Relaxed structures from a DFT study of the reaction GaCH3(g) + H* → GaH(CH3)* (insertion in a surface bond) at a surface Si atom on H-covered Si(110)

They can include metastable forms, forms that only their symmetry keeps from distorting, and reference structures, such as a clean host or a free molecule. Many lattices were held, and may come from another functional. Learned potentials proposed many of the starting structures, and made any amorphous part.

A slab (1 C, 1 Ga, 27 H and 60 Si atoms), relaxed in r2SCAN+rVV10 with the first 24 atoms held:
89
Lattice="11.5311 0 0 0 10.8716 0 0 0 27.5" pbc="T T F"
H 0 0.499 6
H 3.844 0.499 6
H 7.687 0.499 6
H 1.922 3.578 6
H 5.766 3.578 6
H 9.609 3.578 6
H 0 5.934 6
H 3.844 5.934 6
H 7.687 5.934 6
H 1.922 9.014 6
H 5.766 9.014 6
H 9.609 9.014 6
Si 0 1.359 7.217
Si 3.844 1.359 7.217
Si 7.687 1.359 7.217
Si 1.922 2.718 7.217
Si 5.766 2.718 7.217
Si 9.609 2.718 7.217
Si 0 6.795 7.217
Si 3.844 6.795 7.217
Si 7.687 6.795 7.217
Si 1.922 8.154 7.217
Si 5.766 8.154 7.217
Si 9.609 8.154 7.217
Si 1.922 4.076 9.127
Si 5.764 4.079 9.124
Si 9.609 4.076 9.13
Si 0 5.435 9.129
Si 3.842 5.435 9.126
Si 7.687 5.434 9.126
Si 1.922 9.513 9.129
Si 5.765 9.514 9.129
Si 9.61 9.514 9.127
Si 0 10.869 9.127
Si 3.843 10.87 9.13
Si 7.688 10.869 9.128
Si 0.002 1.353 11.045
Si 7.687 1.354 11.047
Si 1.923 2.713 11.041
Si 5.765 2.713 11.037
Si 9.611 2.711 11.045
Si 0.001 6.797 11.046
Si 3.844 6.798 11.041
Si 7.685 6.799 11.038
Si 1.923 8.157 11.05
Si 9.608 8.153 11.043
Si 3.844 1.354 11.053
Si 5.763 8.159 11.051
Si 5.768 4.082 12.944
Si 3.84 5.427 12.95
Si 7.692 5.436 12.948
Si 3.845 0.012 12.99
Si 1.917 4.071 12.956
Si 9.61 4.075 12.959
Si 0 5.435 12.961
Si 1.928 9.513 12.976
Si 5.759 9.508 12.982
Si 9.609 9.509 12.963
Si -0.001 10.865 12.965
Si 7.684 10.866 12.969
Si 3.835 1.399 14.9
Si 7.689 1.373 14.872
Si 11.527 1.366 14.867
Si 1.902 2.724 14.876
Si 5.771 2.72 14.851
Si 9.61 2.713 14.871
Si -0.001 6.796 14.875
Si 3.845 6.786 14.86
Si 7.7 6.787 14.865
Si 1.924 8.132 14.881
Si 5.773 8.12 14.887
Si 9.611 8.141 14.87
H 3.853 0.528 16.114
H 7.675 0.512 16.094
H 11.526 0.497 16.083
H 1.868 3.614 16.073
H 5.815 3.634 16.051
H 9.612 3.584 16.085
H 3.806 5.851 16.061
H 7.723 5.891 16.057
H 11.526 5.922 16.087
H 1.936 8.997 16.1
H 5.765 8.987 16.105
H 9.604 9.011 16.086
Ga 4.43 4.507 17.813
H 6.028 6.654 17.838
H 6.935 5.214 18.329
C 5.962 5.714 18.397
H 5.794 5.967 19.452

A slab (1 C, 1 Ga, 27 H and 60 Si atoms), relaxed in r2SCAN+rVV10 with the first 24 atoms held:
89
Lattice="11.5311 0 0 0 10.8716 0 0 0 27.5" pbc="T T F"
H 0 0.499 6
H 3.844 0.499 6
H 7.687 0.499 6
H 1.922 3.578 6
H 5.766 3.578 6
H 9.609 3.578 6
H 0 5.934 6
H 3.844 5.934 6
H 7.687 5.934 6
H 1.922 9.014 6
H 5.766 9.014 6
H 9.609 9.014 6
Si 0 1.359 7.217
Si 3.844 1.359 7.217
Si 7.687 1.359 7.217
Si 1.922 2.718 7.217
Si 5.766 2.718 7.217
Si 9.609 2.718 7.217
Si 0 6.795 7.217
Si 3.844 6.795 7.217
Si 7.687 6.795 7.217
Si 1.922 8.154 7.217
Si 5.766 8.154 7.217
Si 9.609 8.154 7.217
Si 7.687 0.001 9.131
Si 1.922 4.08 9.124
Si 5.766 4.077 9.13
Si 9.609 4.073 9.13
Si 3.845 5.435 9.124
Si 7.689 5.433 9.125
Si 11.528 5.435 9.129
Si 1.922 9.513 9.129
Si 5.767 9.515 9.128
Si 9.608 9.515 9.126
Si 0 10.869 9.127
Si 3.844 10.87 9.126
Si 0.009 1.356 11.043
Si 3.848 1.353 11.045
Si 1.927 2.714 11.034
Si 9.613 2.71 11.048
Si 3.845 6.802 11.035
Si 7.686 6.796 11.037
Si 11.522 6.799 11.044
Si 1.917 8.15 11.045
Si 5.768 8.157 11.048
Si 9.602 8.164 11.046
Si 7.684 1.358 11.052
Si 5.767 2.718 11.051
Si 1.92 4.076 12.945
Si 3.849 5.424 12.935
Si 7.673 0.025 12.992
Si 5.77 4.074 12.974
Si 9.61 4.076 12.961
Si 0 5.435 12.958
Si 7.692 5.436 12.951
Si 1.927 9.494 12.973
Si 5.769 9.506 12.978
Si 9.606 9.541 12.957
Si 0.009 10.87 12.963
Si 3.841 10.858 12.961
Si 3.847 1.374 14.845
Si 1.913 2.705 14.846
Si 3.873 6.773 14.849
Si 7.738 6.81 14.85
Si 7.643 1.423 14.899
Si 11.519 1.371 14.866
Si 9.599 2.719 14.877
Si 5.717 2.786 14.94
Si 0.004 6.799 14.869
Si 1.941 8.114 14.886
Si 5.794 8.119 14.884
Si 9.636 8.172 14.851
H 1.908 3.598 16.043
H 3.889 5.839 16.046
H 0.002 0.503 16.083
H 3.833 0.511 16.067
H 7.657 0.545 16.11
H 9.629 3.601 16.085
H 7.811 5.94 16.055
H 11.505 5.931 16.085
H 1.957 8.982 16.102
H 5.769 8.981 16.105
H 9.626 9.027 16.077
Ga 5.288 4.071 16.956
H 6.21 5.232 17.427
H 3.39 2.531 17.847
C 3.903 3.429 18.191
H 3.162 4.215 18.36
H 4.385 3.219 19.151

A slab (1 C, 1 Ga, 27 H and 60 Si atoms), relaxed in r2SCAN+rVV10 with the first 24 atoms held:
89
Lattice="11.5311 0 0 0 10.8716 0 0 0 27.5" pbc="T T F"
H 0 0.499 6
H 3.844 0.499 6
H 7.687 0.499 6
H 1.922 3.578 6
H 5.766 3.578 6
H 9.609 3.578 6
H 0 5.934 6
H 3.844 5.934 6
H 7.687 5.934 6
H 1.922 9.014 6
H 5.766 9.014 6
H 9.609 9.014 6
Si 0 1.359 7.217
Si 3.844 1.359 7.217
Si 7.687 1.359 7.217
Si 1.922 2.718 7.217
Si 5.766 2.718 7.217
Si 9.609 2.718 7.217
Si 0 6.795 7.217
Si 3.844 6.795 7.217
Si 7.687 6.795 7.217
Si 1.922 8.154 7.217
Si 5.766 8.154 7.217
Si 9.609 8.154 7.217
Si 3.843 -0.001 9.13
Si 1.922 4.077 9.127
Si 5.765 4.078 9.125
Si 9.61 4.077 9.129
Si 0.001 5.435 9.129
Si 3.843 5.435 9.126
Si 7.687 5.434 9.125
Si 1.922 9.513 9.129
Si 5.765 9.514 9.129
Si 9.61 9.514 9.127
Si 0 10.87 9.127
Si 7.688 10.87 9.128
Si 0.002 1.355 11.045
Si 7.687 1.356 11.047
Si 1.923 2.714 11.041
Si 5.765 2.714 11.038
Si 9.61 2.712 11.045
Si 0.001 6.798 11.046
Si 3.844 6.798 11.041
Si 7.686 6.799 11.037
Si 1.924 8.157 11.049
Si 9.609 8.154 11.043
Si 3.844 1.355 11.052
Si 5.764 8.159 11.051
Si 5.769 4.083 12.946
Si 3.84 5.428 12.95
Si 7.692 5.437 12.949
Si 3.846 0.013 12.989
Si 1.917 4.072 12.956
Si 9.611 4.075 12.96
Si 0 5.435 12.961
Si 1.928 9.514 12.973
Si 5.762 9.51 12.981
Si 9.61 9.511 12.962
Si 0 10.867 12.964
Si 7.686 10.869 12.969
Si 3.835 1.399 14.899
Si 7.688 1.374 14.874
Si 11.528 1.365 14.866
Si 1.902 2.725 14.876
Si 5.77 2.723 14.854
Si 9.611 2.712 14.872
Si 0.002 6.798 14.874
Si 3.847 6.792 14.857
Si 7.702 6.789 14.863
Si 1.926 8.135 14.878
Si 5.775 8.124 14.885
Si 9.614 8.142 14.869
H 3.853 0.529 16.114
H 7.673 0.51 16.092
H 11.528 0.496 16.082
H 1.87 3.614 16.073
H 5.81 3.637 16.054
H 9.613 3.583 16.086
H -0.001 5.926 16.087
H 3.812 5.861 16.061
H 7.725 5.895 16.057
H 1.939 9 16.097
H 5.767 8.989 16.103
H 9.607 9.013 16.084
Ga 4.439 4.541 17.815
H 6.063 6.671 17.884
H 6.96 5.204 18.308
C 5.994 5.712 18.409
H 5.845 5.928 19.475

A slab (1 C, 1 Ga, 27 H and 60 Si atoms), relaxed in r2SCAN+rVV10 with the first 24 atoms held:
89
Lattice="11.5311 0 0 0 10.8716 0 0 0 27.5" pbc="T T F"
H 0 0.499 6
H 3.844 0.499 6
H 7.687 0.499 6
H 1.922 3.578 6
H 5.766 3.578 6
H 9.609 3.578 6
H 0 5.934 6
H 3.844 5.934 6
H 7.687 5.934 6
H 1.922 9.014 6
H 5.766 9.014 6
H 9.609 9.014 6
Si 0 1.359 7.217
Si 3.844 1.359 7.217
Si 7.687 1.359 7.217
Si 1.922 2.718 7.217
Si 5.766 2.718 7.217
Si 9.609 2.718 7.217
Si 0 6.795 7.217
Si 3.844 6.795 7.217
Si 7.687 6.795 7.217
Si 1.922 8.154 7.217
Si 5.766 8.154 7.217
Si 9.609 8.154 7.217
Si 1.922 4.076 9.13
Si 5.765 4.079 9.125
Si 9.609 4.078 9.126
Si 0 5.434 9.129
Si 3.843 5.435 9.126
Si 7.687 5.435 9.125
Si 1.922 9.513 9.127
Si 5.765 9.514 9.13
Si 9.609 9.513 9.128
Si 0 10.869 9.127
Si 3.843 10.87 9.128
Si 7.687 10.869 9.128
Si -0.001 1.356 11.044
Si 3.845 1.354 11.049
Si 7.686 1.354 11.049
Si 1.922 2.713 11.046
Si 5.765 2.714 11.038
Si 9.609 2.712 11.037
Si 0.001 6.797 11.045
Si 3.844 6.797 11.041
Si 7.686 6.799 11.039
Si 1.923 8.155 11.045
Si 9.609 8.155 11.046
Si 5.765 8.158 11.051
Si 5.762 4.083 12.948
Si 9.613 4.074 12.948
Si 7.69 5.429 12.947
Si -0.001 -0.001 12.963
Si 7.684 0.001 12.976
Si 1.922 4.076 12.961
Si 0.001 5.435 12.961
Si 3.839 5.439 12.956
Si 1.92 9.514 12.964
Si 5.767 9.501 12.986
Si 9.607 9.512 12.968
Si 3.847 10.867 12.972
Si 0.005 1.369 14.87
Si 3.846 1.373 14.876
Si 7.698 1.384 14.882
Si 1.924 2.714 14.875
Si 5.77 2.714 14.85
Si 9.624 2.72 14.862
Si 0 6.799 14.873
Si 3.826 6.787 14.876
Si 7.691 6.789 14.857
Si 1.918 8.144 14.869
Si 5.757 8.115 14.895
Si 9.609 8.138 14.873
H -0.001 0.498 16.084
H 3.861 0.51 16.096
H 7.69 0.515 16.097
H 1.922 3.585 16.088
H 5.728 3.647 16.055
H 9.64 3.614 16.056
H 0.001 5.927 16.087
H 3.802 5.899 16.075
H 7.717 5.881 16.061
H 1.918 9.015 16.084
H 5.773 8.986 16.109
H 9.596 9.006 16.09
H 7.98 2.753 17.848
Ga 6.332 4.877 17.839
H 8.845 4.223 18.314
C 7.89 3.693 18.403
H 7.753 3.442 19.463

A slab (1 C, 1 Ga, 27 H and 60 Si atoms), relaxed in r2SCAN+rVV10 with the first 24 atoms held:
89
Lattice="11.5311 0 0 0 10.8716 0 0 0 27.5" pbc="T T F"
H 0 0.499 6
H 3.844 0.499 6
H 7.687 0.499 6
H 1.922 3.578 6
H 5.766 3.578 6
H 9.609 3.578 6
H 0 5.934 6
H 3.844 5.934 6
H 7.687 5.934 6
H 1.922 9.014 6
H 5.766 9.014 6
H 9.609 9.014 6
Si 0 1.359 7.217
Si 3.844 1.359 7.217
Si 7.687 1.359 7.217
Si 1.922 2.718 7.217
Si 5.766 2.718 7.217
Si 9.609 2.718 7.217
Si 0 6.795 7.217
Si 3.844 6.795 7.217
Si 7.687 6.795 7.217
Si 1.922 8.154 7.217
Si 5.766 8.154 7.217
Si 9.609 8.154 7.217
Si 1.921 4.079 9.128
Si 5.766 4.079 9.128
Si 9.609 4.078 9.125
Si -0.001 5.435 9.127
Si 3.843 5.435 9.129
Si 7.687 5.435 9.128
Si 1.923 9.512 9.128
Si 5.765 9.514 9.127
Si 9.608 9.512 9.129
Si 0 10.869 9.128
Si 3.843 10.87 9.123
Si 7.687 10.87 9.127
Si 0 1.358 11.045
Si 3.843 1.361 11.035
Si 7.687 1.361 11.043
Si 1.922 2.718 11.044
Si 5.765 2.717 11.045
Si 9.61 2.717 11.039
Si 0 6.798 11.042
Si 7.683 6.792 11.048
Si 1.924 8.15 11.044
Si 5.766 8.155 11.047
Si 9.605 8.152 11.048
Si 3.847 6.791 11.051
Si 3.838 0.002 12.947
Si 9.613 4.085 12.948
Si 7.684 0.001 12.961
Si 1.922 4.079 12.962
Si 5.768 4.058 12.977
Si 0.003 5.441 12.959
Si 3.85 5.429 12.972
Si 7.683 5.43 12.967
Si 1.92 9.511 12.959
Si 5.76 9.516 12.965
Si 9.608 9.513 12.967
Si -0.001 10.87 12.963
Si 3.816 1.338 14.874
Si 7.713 1.383 14.866
Si 11.53 1.371 14.868
Si 1.92 2.71 14.867
Si 5.744 2.669 14.902
Si 9.626 2.732 14.858
Si 0.001 6.806 14.871
Si 3.845 6.806 14.875
Si 7.683 6.803 14.873
Si 1.922 8.147 14.871
Si 9.607 8.143 14.875
Si 5.765 8.151 14.876
H 3.762 0.428 16.051
H 7.752 0.486 16.074
H 11.517 0.508 16.088
H 1.926 3.578 16.085
H 5.76 3.596 16.083
H 9.639 3.615 16.061
H 0.004 5.933 16.083
H 3.845 5.939 16.093
H 7.681 5.931 16.088
H 1.921 9.019 16.085
H 5.769 9.028 16.087
H 9.602 9.016 16.088
Ga 6.339 1.627 17.816
H 7.986 3.717 17.898
H 8.879 2.236 18.284
C 7.922 2.754 18.414
H 7.797 2.958 19.485
